Relaxed crystal structures

LuRh3B (Pm-3m), relaxed in PBE:
{"group": "Pm-3m", "cell": {"a": 4.172}, "sites": [["Lu", "1a", 0, 0, 0], ["Rh", "3c", 0, 0.5, 0.5], ["B", "1b", 0.5, 0.5, 0.5]]}

Ta5SiB2 (I4/mcm), relaxed in PBE:
{"group": "I4/mcm", "cell": {"a": 6.239, "c": 11.611}, "sites": [["Ta", "4c", 0, 0, 0], ["Ta", "16l", 0.1673, 0.6673, 0.1388], ["Si", "4a", 0, 0, 0.25], ["B", "8h", 0.3822, 0.8822, 0]]}

Ta5Os2B4 (Immm), relaxed in PBE:
{"group": "Immm", "cell": {"a": 3.359, "b": 3.117, "c": 26.343}, "sites": [["Ta", "2a", 0, 0, 0], ["Os", "4i", 0, 0, 0.4433], ["Ta", "4i", 0, 0, 0.1201], ["B", "4i", 0, 0, 0.3515], ["B", "4j", 0.5, 0, 0.1872], ["Ta", "4j", 0.5, 0, 0.2851]]}

Ta7Os2B4 (Immm), relaxed in PBE:
{"group": "Immm", "cell": {"a": 3.311, "b": 3.14, "c": 33.523}, "sites": [["Ta", "2a", 0, 0, 0], ["Os", "4i", 0, 0, 0.453], ["Ta", "4i", 0, 0, 0.093], ["Ta", "4i", 0, 0, 0.3532], ["B", "4i", 0, 0, 0.1696], ["B", "4j", 0.5, 0, 0.2998], ["Ta", "4j", 0.5, 0, 0.2229]]}

Hf3Ir5B2 (P4/mbm), relaxed in PBE:
{"group": "P4/mbm", "cell": {"a": 9.292, "c": 3.389}, "sites": [["Hf", "2a", 0, 0, 0], ["Hf", "4g", 0.1762, 0.6762, 0], ["Ir", "2c", 0, 0.5, 0.5], ["Ir", "8j", 0.0725, 0.2206, 0.5], ["B", "4g", 0.3811, 0.8811, 0]]}

Ta3OsIrB2 (Amm2), relaxed in PBE:
{"group": "Amm2", "cell": {"a": 3.562, "b": 3.012, "c": 17.284}, "sites": [["Ta", "2a", 0, 0, 0], ["Os", "2b", 0.5, 0, 0.5833], ["Ir", "2b", 0.5, 0, 0.4131], ["Ta", "2a", 0, 0, 0.177], ["Ta", "2a", 0, 0, 0.8192], ["B", "2b", 0.5, 0, 0.7201], ["B", "2b", 0.5, 0, 0.2773]]}

Ta5OsB4 (P4/mnc), relaxed in PBE:
{"group": "P4/mnc", "cell": {"a": 6.104, "c": 6.601}, "sites": [["Os", "2a", 0, 0, 0], ["Ta", "2b", 0, 0, 0.5], ["Ta", "8g", 0.1757, 0.6757, 0.25], ["B", "8h", 0.3862, 0.8913, 0]]}

Ta8Os3B6 (Cmmm), relaxed in PBE:
{"group": "Cmmm", "cell": {"a": 3.124, "b": 41.33, "c": 3.343}, "sites": [["Os", "2a", 0, 0, 0], ["Ta", "4j", 0, 0.4628, 0.5], ["Os", "4i", 0, 0.0739, 0], ["Ta", "4j", 0, 0.3858, 0.5], ["B", "4i", 0, 0.1326, 0], ["B", "4i", 0, 0.3429, 0], ["Ta", "4j", 0, 0.175, 0.5], ["Ta", "4i", 0, 0.2805, 0], ["B", "4j", 0, 0.2375, 0.5]]}
